Relaxed crystal structures

Hf2SiC (P63/mmc), relaxed in r2SCAN:
{"group": "P6_3/mmc", "cell": {"a": 3.27, "c": 13.348}, "sites": [["Hf", "4f", "1/3", "2/3", 0.5951], ["Si", "2c", "1/3", "2/3", 0.25], ["C", "2a", 0, 0, 0]]}

Mo2SiC (P63/mmc), relaxed in r2SCAN:
{"group": "P6_3/mmc", "cell": {"a": 3.104, "c": 12.274}, "sites": [["Mo", "4f", "1/3", "2/3", 0.5936], ["Si", "2c", "1/3", "2/3", 0.25], ["C", "2a", 0, 0, 0]]}

Nb2SiC (P63/mmc), relaxed in r2SCAN:
{"group": "P6_3/mmc", "cell": {"a": 3.229, "c": 12.331}, "sites": [["Nb", "4f", "1/3", "2/3", 0.597], ["Si", "2c", "1/3", "2/3", 0.25], ["C", "2a", 0, 0, 0]]}

BaSiC3 (P6/mmm), relaxed in r2SCAN:
{"group": "P6/mmm", "cell": {"a": 4.301, "c": 10.198}, "sites": [["Ba", "2e", 0, 0, 0.2694], ["Si", "2d", "1/3", "2/3", 0.5], ["C", "6j", 0.3333, 0, 0]]}

K3Si2C12 (P-3m1), relaxed in r2SCAN:
{"group": "P-3m1", "cell": {"a": 4.28, "c": 15.926}, "sites": [["K", "1a", 0, 0, 0], ["K", "2c", 0, 0, 0.3411], ["Si", "2d", "1/3", "2/3", 0.5179], ["C", "12j", 0.3333, 0, 0.1669]]}

SrSiC3 (P6/mmm), relaxed in r2SCAN:
{"group": "P6/mmm", "cell": {"a": 4.305, "c": 9.299}, "sites": [["Sr", "2e", 0, 0, 0.2718], ["Si", "2d", "1/3", "2/3", 0.5], ["C", "6j", 0.3333, 0, 0]]}

Ba3Si4C6 (P6/mmm), relaxed in r2SCAN:
{"group": "P6/mmm", "cell": {"a": 4.288, "c": 15.17}, "sites": [["Ba", "2e", 0, 0, 0.1807], ["Ba", "1b", 0, 0, 0.5], ["Si", "4h", "1/3", "2/3", 0.3359], ["C", "6j", 0.3333, 0, 0]]}

RaSiC3 (P6/mmm), relaxed in r2SCAN:
{"group": "P6/mmm", "cell": {"a": 4.308, "c": 10.679}, "sites": [["Ra", "2e", 0, 0, 0.2688], ["Si", "2d", "1/3", "2/3", 0.5], ["C", "6j", 0.3332, 0, 0]]}

CsSiC3 (P-3m1), relaxed in r2SCAN:
{"group": "P-3m1", "cell": {"a": 4.26, "c": 12.1}, "sites": [["Cs", "2c", 0, 0, 0.2604], ["Si", "2d", "1/3", "2/3", 0.5237], ["C", "6g", 0.3333, 0, 0]]}

BaSiC3 (R-3m), relaxed in r2SCAN:
{"group": "R-3m", "cell": {"a": 4.301, "c": 30.56}, "sites": [["Ba", "6c", 0, 0, 0.0772], ["Si", "6c", 0, 0, 0.3305], ["C", "18g", 0.3333, 0, 0.5]]}

BaSiC3 (P63/mmc), relaxed in r2SCAN:
{"group": "P6_3/mmc", "cell": {"a": 4.303, "c": 20.363}, "sites": [["Ba", "4f", "1/3", "2/3", 0.1345], ["Si", "2b", 0, 0, 0.25], ["Si", "2d", "1/3", "2/3", 0.75], ["C", "12i", 0.3333, 0, 0]]}
